Relaxed surfaces of HfMo6S8 (R-3)

Miller indices refer to the conventional cell with roughly a = 8.9 Å, c = 11.2 Å. A slab's termination, or an adsorbate's site, needn't be the most stable one. Unless it was free, the lattice is the bulk crystal's, which may come from another functional.

A (10-11) slab with H added as an adsorbate (1 H, 4 Hf, 24 Mo and 32 S atoms), relaxed in RPBE with the first 45 atoms held:
61
Lattice="9.0928 0 0 0 9.1428 0 0 0 27.8941" pbc="T T F"
S 0.524 2.88 6.966
S 5.099 7.484 7.034
S 2.24 9.032 7.505
Mo 4.482 0.584 7.715
S 6.653 4.639 7.675
Mo 9.006 5.176 7.725
S 6.771 1.16 7.76
S 2.301 5.631 7.888
Hf 0.072 0.71 8.195
S 8.512 7.379 8.516
S 3.941 2.785 8.573
Mo 8.017 3.121 8.943
Mo 3.564 7.583 8.924
Mo 1.633 3.651 9.091
Mo 6.159 8.251 9.096
Mo 2.89 0.917 9.838
Mo 7.437 5.489 9.838
Mo 5.531 1.536 9.981
Mo 0.984 6.107 9.981
S 0.482 1.716 10.406
S 5.029 6.288 10.406
S 6.72 3.546 11.122
S 2.174 8.118 11.122
S 6.96 0 11.212
S 2.414 4.571 11.212
Mo 0.062 3.953 11.275
Mo 4.608 8.524 11.275
S 3.998 1.83 11.852
S 8.544 6.401 11.852
Hf 9.043 0 12.697
Hf 4.496 4.571 12.697
S 0.448 2.741 13.542
S 4.995 7.313 13.542
Mo 4.384 0.618 14.119
Mo 8.931 5.19 14.119
S 2.032 0 14.182
S 6.579 4.571 14.182
S 6.819 1.025 14.272
S 2.272 5.597 14.272
S 3.964 2.855 14.988
S 8.51 7.427 14.988
Mo 8.008 3.036 15.413
Mo 3.462 7.607 15.413
Mo 1.556 3.654 15.556
Mo 6.102 8.225 15.556
Mo 2.809 0.9 16.3
Mo 7.372 5.451 16.296
Mo 5.486 1.456 16.458
Mo 0.856 6.136 16.477
S 0.509 1.783 16.834
S 5.022 6.323 16.84
S 2.146 8.059 17.506
S 6.792 3.349 17.573
Hf 4.385 3.91 17.577
Mo 9.04 3.973 17.691
Mo 4.535 8.512 17.675
S 6.871 9.071 17.724
S 2.153 4.702 17.893
S 8.414 6.212 18.366
S 3.89 1.6 18.451
H 4.819 4.384 19.303

A (10-11) slab with H added as an adsorbate (1 H, 4 Hf, 24 Mo and 32 S atoms), relaxed in RPBE with the first 45 atoms held:
61
Lattice="9.0928 0 0 0 9.1428 0 0 0 27.8941" pbc="T T F"
S 0.524 2.88 6.966
S 5.099 7.484 7.034
S 2.24 9.032 7.505
Mo 4.482 0.584 7.715
S 6.653 4.639 7.675
Mo 9.006 5.176 7.725
S 6.771 1.16 7.76
S 2.301 5.631 7.888
Hf 0.072 0.71 8.195
S 8.512 7.379 8.516
S 3.941 2.785 8.573
Mo 8.017 3.121 8.943
Mo 3.564 7.583 8.924
Mo 1.633 3.651 9.091
Mo 6.159 8.251 9.096
Mo 2.89 0.917 9.838
Mo 7.437 5.489 9.838
Mo 5.531 1.536 9.981
Mo 0.984 6.107 9.981
S 0.482 1.716 10.406
S 5.029 6.288 10.406
S 6.72 3.546 11.122
S 2.174 8.118 11.122
S 6.96 0 11.212
S 2.414 4.571 11.212
Mo 0.062 3.953 11.275
Mo 4.608 8.524 11.275
S 3.998 1.83 11.852
S 8.544 6.401 11.852
Hf 9.043 0 12.697
Hf 4.496 4.571 12.697
S 0.448 2.741 13.542
S 4.995 7.313 13.542
Mo 4.384 0.618 14.119
Mo 8.931 5.19 14.119
S 2.032 0 14.182
S 6.579 4.571 14.182
S 6.819 1.025 14.272
S 2.272 5.597 14.272
S 3.964 2.855 14.988
S 8.51 7.427 14.988
Mo 8.008 3.036 15.413
Mo 3.462 7.607 15.413
Mo 1.556 3.654 15.556
Mo 6.102 8.225 15.556
Mo 2.802 0.916 16.31
Mo 7.384 5.467 16.289
Mo 5.517 1.448 16.451
Mo 0.874 6.132 16.469
S 0.52 1.801 16.838
S 5.027 6.336 16.891
Hf 4.36 3.863 17.214
S 2.157 8.068 17.515
S 6.756 3.399 17.613
Mo 4.537 8.542 17.676
S 6.887 9.072 17.719
Mo 9.033 3.963 17.777
S 2.184 4.655 17.875
S 8.438 6.247 18.349
S 3.913 1.686 18.426
H 8.966 3.557 19.467

A (10-11) slab with H added as an adsorbate (1 H, 4 Hf, 24 Mo and 32 S atoms, net moment 1 μB), relaxed in RPBE with the first 45 atoms held:
61
Lattice="9.0928 0 0 0 9.1428 0 0 0 27.8941" pbc="T T F"
S 0.524 2.88 6.966
S 5.099 7.484 7.034
S 2.24 9.032 7.505
Mo 4.482 0.584 7.715
S 6.653 4.639 7.675
Mo 9.006 5.176 7.725
S 6.771 1.16 7.76
S 2.301 5.631 7.888
Hf 0.072 0.71 8.195
S 8.512 7.379 8.516
S 3.941 2.785 8.573
Mo 8.017 3.121 8.943
Mo 3.564 7.583 8.924
Mo 1.633 3.651 9.091
Mo 6.159 8.251 9.096
Mo 2.89 0.917 9.838
Mo 7.437 5.489 9.838
Mo 5.531 1.536 9.981
Mo 0.984 6.107 9.981
S 0.482 1.716 10.406
S 5.029 6.288 10.406
S 6.72 3.546 11.122
S 2.174 8.118 11.122
S 6.96 0 11.212
S 2.414 4.571 11.212
Mo 0.062 3.953 11.275
Mo 4.608 8.524 11.275
S 3.998 1.83 11.852
S 8.544 6.401 11.852
Hf 9.043 0 12.697
Hf 4.496 4.571 12.697
S 0.448 2.741 13.542
S 4.995 7.313 13.542
Mo 4.384 0.618 14.119
Mo 8.931 5.19 14.119
S 2.032 0 14.182
S 6.579 4.571 14.182
S 6.819 1.025 14.272
S 2.272 5.597 14.272
S 3.964 2.855 14.988
S 8.51 7.427 14.988
Mo 8.008 3.036 15.413
Mo 3.462 7.607 15.413
Mo 1.556 3.654 15.556
Mo 6.102 8.225 15.556
Mo 2.845 0.921 16.301
Mo 7.382 5.46 16.29
Mo 5.526 1.451 16.472
Mo 0.887 6.118 16.464
S 0.494 1.724 16.683
S 5.032 6.336 16.875
Hf 4.348 3.872 17.195
S 2.146 8.087 17.509
S 6.75 3.416 17.616
Mo 9.036 4.017 17.728
Mo 4.537 8.537 17.673
S 6.891 9.066 17.727
S 2.192 4.694 17.938
H 0.361 2.084 18.096
S 3.911 1.688 18.439
S 8.436 6.243 18.352

A (10-11) slab with H added as an adsorbate (1 H, 4 Hf, 24 Mo and 32 S atoms, net moment 1 μB), relaxed in RPBE with the first 45 atoms held:
61
Lattice="9.0928 0 0 0 9.1428 0 0 0 27.8941" pbc="T T F"
S 0.524 2.88 6.966
S 5.099 7.484 7.034
S 2.24 9.032 7.505
Mo 4.482 0.584 7.715
S 6.653 4.639 7.675
Mo 9.006 5.176 7.725
S 6.771 1.16 7.76
S 2.301 5.631 7.888
Hf 0.072 0.71 8.195
S 8.512 7.379 8.516
S 3.941 2.785 8.573
Mo 8.017 3.121 8.943
Mo 3.564 7.583 8.924
Mo 1.633 3.651 9.091
Mo 6.159 8.251 9.096
Mo 2.89 0.917 9.838
Mo 7.437 5.489 9.838
Mo 5.531 1.536 9.981
Mo 0.984 6.107 9.981
S 0.482 1.716 10.406
S 5.029 6.288 10.406
S 6.72 3.546 11.122
S 2.174 8.118 11.122
S 6.96 0 11.212
S 2.414 4.571 11.212
Mo 0.062 3.953 11.275
Mo 4.608 8.524 11.275
S 3.998 1.83 11.852
S 8.544 6.401 11.852
Hf 9.043 0 12.697
Hf 4.496 4.571 12.697
S 0.448 2.741 13.542
S 4.995 7.313 13.542
Mo 4.384 0.618 14.119
Mo 8.931 5.19 14.119
S 2.032 0 14.182
S 6.579 4.571 14.182
S 6.819 1.025 14.272
S 2.272 5.597 14.272
S 3.964 2.855 14.988
S 8.51 7.427 14.988
Mo 8.008 3.036 15.413
Mo 3.462 7.607 15.413
Mo 1.556 3.654 15.556
Mo 6.102 8.225 15.556
Mo 2.818 0.918 16.298
Mo 7.378 5.465 16.294
Mo 5.522 1.458 16.462
Mo 0.884 6.116 16.467
S 0.502 1.784 16.823
S 5.032 6.35 16.882
Hf 4.36 3.896 17.172
H 7.652 8.316 17.373
S 2.126 8.089 17.505
S 6.754 3.423 17.616
Mo 9.056 3.981 17.681
Mo 4.497 8.531 17.683
S 2.201 4.689 17.926
S 6.81 0.07 18.012
S 3.904 1.705 18.416
S 8.442 6.225 18.374

A (10-11) slab (4 Hf, 24 Mo and 32 S atoms), relaxed in RPBE with the first 45 atoms held:
60
Lattice="9.0928 0 0 0 9.1428 0 0 0 27.8941" pbc="T T F"
S 0.524 2.88 6.966
S 5.099 7.484 7.034
S 2.24 9.032 7.505
Mo 4.482 0.584 7.715
S 6.653 4.639 7.675
Mo 9.006 5.176 7.725
S 6.771 1.16 7.76
S 2.301 5.631 7.888
Hf 0.072 0.71 8.195
S 8.512 7.379 8.516
S 3.941 2.785 8.573
Mo 8.017 3.121 8.943
Mo 3.564 7.583 8.924
Mo 1.633 3.651 9.091
Mo 6.159 8.251 9.096
Mo 2.89 0.917 9.838
Mo 7.437 5.489 9.838
Mo 5.531 1.536 9.981
Mo 0.984 6.107 9.981
S 0.482 1.716 10.406
S 5.029 6.288 10.406
S 6.72 3.546 11.122
S 2.174 8.118 11.122
S 6.96 0 11.212
S 2.414 4.571 11.212
Mo 0.062 3.953 11.275
Mo 4.608 8.524 11.275
S 3.998 1.83 11.852
S 8.544 6.401 11.852
Hf 9.043 0 12.697
Hf 4.496 4.571 12.697
S 0.448 2.741 13.542
S 4.995 7.313 13.542
Mo 4.384 0.618 14.119
Mo 8.931 5.19 14.119
S 2.032 0 14.182
S 6.579 4.571 14.182
S 6.819 1.025 14.272
S 2.272 5.597 14.272
S 3.964 2.855 14.988
S 8.51 7.427 14.988
Mo 8.008 3.036 15.413
Mo 3.462 7.607 15.413
Mo 1.556 3.654 15.556
Mo 6.102 8.225 15.556
Mo 2.813 0.921 16.303
Mo 7.38 5.464 16.298
Mo 5.523 1.453 16.452
Mo 0.884 6.131 16.469
S 0.504 1.787 16.821
S 5.03 6.337 16.881
Hf 4.373 3.865 17.194
S 2.146 8.084 17.506
S 6.767 3.41 17.637
Mo 9.057 3.988 17.678
Mo 4.533 8.541 17.668
S 6.886 9.076 17.718
S 2.207 4.686 17.894
S 3.921 1.695 18.427
S 8.442 6.231 18.358
